Relaxed structures: P21/c SrNb2O6(010) on F-43m GaP(110)

1 cell of SrNb2O6(010) on 4 of GaP(110), with [100] along [1-10]; the film is strained by +0.0% and −1.3% in the plane and +0.7% along its normal. The learned potential PET-MAD placed the film on the substrate, for up to three pairs of terminations. DFT then relaxed up to 6 Å on each side of the interface, with the rest of the substrate held and the rest of the film rigid, and the same atoms of each slab alone.

The strained slab of P21/c SrNb2O6(010) alone (28 Nb, 84 O and 14 Sr atoms), relaxed in r2SCAN+rVV10:
126
Lattice="7.6854 0 0 0 10.8689 0 0 0 33.6" pbc="T T F"
O 3.951 0.16 7.176
O 7.535 0.154 7.172
O 1.875 2.085 7.512
O 4.075 7.985 7.713
O 7.386 7.987 7.721
O 5.733 2.151 7.999
Nb 3.675 1.884 8.179
Nb 7.667 1.887 8.185
Sr 1.887 6.925 8.278
O 1.89 9.493 8.426
Nb 3.88 9.646 8.45
Nb 7.6 9.648 8.454
Sr 5.731 6.374 8.73
O 0.206 3.576 9.096
O 3.586 3.562 9.101
O 5.73 9.891 9.087
O 3.543 0.812 9.65
O 0.164 0.818 9.654
O 0.253 6.181 9.938
O 3.532 6.174 9.937
O 5.745 4.508 10.419
O 0.268 9.023 10.443
O 3.513 9.015 10.432
Nb 0.074 4.264 10.95
Nb 3.951 4.279 10.929
Sr 5.717 0.761 11.035
O 5.725 7.443 11.018
O 1.91 4.212 11.338
Nb 3.684 7.42 11.421
Nb 7.584 7.428 11.39
Sr 1.877 10.827 11.376
O 7.274 2.706 11.929
O 4.209 2.71 11.955
O 1.878 7.324 11.97
O 4.051 5.584 12.393
O 7.421 5.574 12.381
O 4.072 0.146 12.768
O 7.387 0.136 12.775
O 1.872 1.836 13.2
O 4.198 8.15 13.228
O 7.283 8.14 13.255
Nb 3.638 1.998 13.793
Nb 7.559 2.009 13.832
Sr 1.888 5.457 13.796
O 1.902 9.707 13.825
O 5.719 2.034 14.171
Sr 5.734 6.296 14.2
Nb 0.063 9.735 14.166
Nb 3.984 9.751 14.204
O 0.34 3.608 14.739
O 3.423 3.6 14.766
O 5.749 9.913 14.8
O 0.235 0.742 15.224
O 3.549 0.733 15.229
O 0.233 6.176 15.584
O 3.551 6.167 15.581
O 5.749 4.476 16.006
O 3.417 9.03 16.037
O 0.343 9.042 16.067
Sr 5.734 0.857 16.611
Nb 0.06 4.301 16.641
Nb 3.984 4.317 16.604
O 5.719 7.478 16.637
Sr 1.888 0.021 17.011
O 1.902 4.276 16.981
Nb 3.638 7.433 17.016
Nb 7.561 7.445 16.976
O 4.2 2.717 17.583
O 7.28 2.706 17.555
O 1.872 7.265 17.608
O 4.075 5.582 18.038
O 7.383 5.571 18.032
O 4.072 0.146 18.392
O 7.387 0.136 18.399
O 1.872 1.836 18.824
O 4.198 8.15 18.851
O 7.283 8.14 18.879
Nb 3.638 1.998 19.416
Sr 1.888 5.457 19.42
O 1.902 9.707 19.448
Nb 7.559 2.009 19.456
O 5.719 2.034 19.794
Sr 5.734 6.296 19.823
Nb 0.063 9.735 19.79
Nb 3.984 9.751 19.828
O 0.34 3.608 20.363
O 3.423 3.6 20.39
O 5.749 9.913 20.424
O 0.235 0.742 20.848
O 3.549 0.733 20.852
O 0.194 6.204 21.229
O 3.595 6.189 21.23
O 5.747 4.418 21.642
O 0.361 9.04 21.688
O 3.413 9.028 21.668
Nb 3.949 4.295 22.223
Sr 5.739 0.905 22.291
Nb 0.027 4.277 22.251
O 5.73 7.49 22.484
Sr 1.898 0.244 22.605
O 1.895 4.319 22.562
Nb 3.687 7.469 22.678
Nb 7.651 7.474 22.657
O 4.04 2.67 23.156
O 7.433 2.653 23.15
O 1.88 7.212 23.212
O 4.069 5.519 23.677
O 7.386 5.509 23.671
O 4.046 10.784 23.895
O 7.455 10.782 23.898
O 1.893 1.875 24.608
O 4.021 8.009 24.622
O 7.443 8.003 24.63
Sr 1.893 5.28 24.91
O 5.734 2.003 25.038
Nb 7.675 2.142 25.181
Nb 3.8 2.152 25.181
Sr 5.729 6.333 25.186
Nb 7.629 9.841 25.423
Nb 3.897 9.851 25.428
O 1.896 9.555 25.595
O 0.172 3.753 25.936
O 3.619 3.761 25.94
O 5.737 9.537 26.074
O 0.07 0.661 26.412
O 3.713 0.666 26.41
